Relaxed crystal structures

GaS2 (P-1), relaxed in r2SCAN+rVV10:
{"group": "P-1", "cell": {"a": 3.68, "b": 5.008, "c": 7.489, "alpha": 101.25, "beta": 96.86, "gamma": 96.01}, "sites": [["Ga", "2i", 0.21, 0.4938, 0.3301], ["S", "2i", 0.1502, 0.6793, 0.0863], ["S", "2i", 0.3166, 0.775, 0.6267]]}

Ga2S3 (P63cm), relaxed in r2SCAN+rVV10:
{"group": "P6_3cm", "cell": {"a": 12.604, "c": 6.051}, "sites": [["Ga", "12d", 0.6643, 0.159, 0], ["S", "12d", 0.6692, 0.1599, 0.3839], ["S", "6c", 0.6752, 0, 0.8748]]}

GaS (P42/m), relaxed in r2SCAN+rVV10:
{"group": "P4_2/m", "cell": {"a": 19.407, "c": 3.586}, "sites": [["Ga", "4j", 0.1891, 0.0831, 0], ["Ga", "4j", 0.3426, 0.0718, 0.5], ["Ga", "4j", 0.5036, 0.0623, 0], ["Ga", "4j", 0.6641, 0.0544, 0.5], ["Ga", "4j", 0.818, 0.0415, 0], ["S", "4j", 0.2418, 0.1383, 0.5], ["S", "4j", 0.4, 0.1228, 0], ["S", "4j", 0.5599, 0.1142, 0.5], ["S", "4j", 0.7189, 0.1086, 0], ["S", "4j", 0.8861, 0.073, 0.5]]}

Ga2S3 (Cmc21), relaxed in r2SCAN+rVV10:
{"group": "Cmc2_1", "cell": {"a": 18.234, "b": 18.984, "c": 6.034}, "sites": [["Ga", "8b", 0.0953, 0.2752, 0.4983], ["Ga", "8b", 0.2017, 0.215, 0], ["Ga", "8b", 0.2938, 0.0591, -0.0012], ["Ga", "8b", 0.4034, 0.1095, 0.5029], ["S", "8b", 0.099, 0.275, 0.8833], ["S", "8b", 0.2, 0.2175, 0.3869], ["S", "8b", 0.2962, 0.0569, 0.3854], ["S", "8b", 0.4032, 0.1086, 0.8867], ["S", "4a", 0, 0.215, 0.3752], ["S", "8b", 0.1892, 0.1052, 0.8862], ["S", "4a", 0, 0.5556, 0.3644]]}

Ga2S3 (Imm2), relaxed in r2SCAN+rVV10:
{"group": "Imm2", "cell": {"a": 3.625, "b": 20.531, "c": 12.132}, "sites": [["Ga", "4d", 0, 0.2356, 0], ["Ga", "4d", 0, 0.1884, 0.2681], ["Ga", "4d", 0, 0.4159, 0.562], ["S", "4d", 0, 0.277, 0.1669], ["S", "4d", 0, 0.3271, 0.4443], ["S", "4d", 0, 0.0877, 0.181], ["S", "4d", 0, 0.3262, 0.8857], ["S", "2b", 0, 0.5, 0.4503]]}

Ga2S3 (P21), relaxed in r2SCAN+rVV10:
{"group": "P2_1", "cell": {"a": 9.769, "b": 6.017, "c": 9.715, "beta": 121.07}, "sites": [["Ga", "2a", 0.3805, 0, 0.9847], ["Ga", "2a", 0.5051, -0.0068, 0.3836], ["Ga", "2a", 0.8167, -0.0044, 0.2721], ["Ga", "2a", 0.2308, -0.0038, 0.5317], ["S", "2a", 0.3795, 0.3868, 0.9817], ["S", "2a", 0.5166, 0.3833, 0.4008], ["S", "2a", 0.8128, 0.3811, 0.268], ["S", "2a", 0.237, 0.3829, 0.5331], ["S", "2a", 0.3031, 0.8866, 0.1496], ["S", "2a", 0.0401, 0.8697, 0.2967]]}

Ga2S3 (Cmc21), relaxed in r2SCAN+rVV10:
{"group": "Cmc2_1", "cell": {"a": 11.095, "b": 6.422, "c": 6.051}, "sites": [["Ga", "8b", 0.1592, 0.3297, 0.5], ["S", "8b", 0.165, 0.3276, 0.8833], ["S", "4a", 0, 0.1689, 0.3647]]}

Ga2S3 (I-4), relaxed in r2SCAN:
{"group": "I-4", "cell": {"a": 13.334, "c": 5.179}, "sites": [["Ga", "8g", 0.1511, 0.2677, 0.7298], ["Ga", "8g", 0.9663, 0.3017, 0.2667], ["S", "8g", 0.0349, 0.1854, 0.5123], ["S", "8g", 0.2243, 0.1496, 0.0008], ["S", "8g", 0.0743, 0.3879, -0.0077]]}

Ga2S3 (P-3c1), relaxed in r2SCAN+rVV10:
{"group": "P-3c1", "cell": {"a": 12.449, "c": 6.03}, "sites": [["Ga", "12g", 0.665, 0.1565, 0.354], ["S", "12g", 0.6674, 0.1571, 0.7408], ["S", "6f", 0.6898, 0, 0.25]]}

Ga2S3 (Iba2), relaxed in r2SCAN:
{"group": "Iba2", "cell": {"a": 22.63, "b": 6.64, "c": 6.034}, "sites": [["Ga", "8c", 0.0514, 0.141, 0.0088], ["Ga", "8c", 0.2055, 0.1679, 0], ["S", "8c", 0.0459, 0.1984, 0.3925], ["S", "8c", 0.2102, 0.1654, 0.3835], ["S", "8c", 0.1255, 0.3158, 0.8698]]}

Ga2S3 (I4cm), relaxed in r2SCAN:
{"group": "I4cm", "cell": {"a": 12.603, "c": 6.143}, "sites": [["Ga", "16d", 0.0862, 0.2141, 0], ["S", "16d", 0.086, 0.2008, 0.3725], ["S", "8c", 0.6274, 0.1274, 0.8709]]}

Ga2S3 (I-4), relaxed in r2SCAN+rVV10:
{"group": "I-4", "cell": {"a": 13.241, "c": 5.149}, "sites": [["Ga", "8g", 0.1511, 0.2674, 0.7304], ["Ga", "8g", 0.9664, 0.3013, 0.2659], ["S", "8g", 0.0355, 0.1834, 0.5098], ["S", "8g", 0.2231, 0.1488, 0.005], ["S", "8g", 0.0738, 0.3889, 0.9902]]}
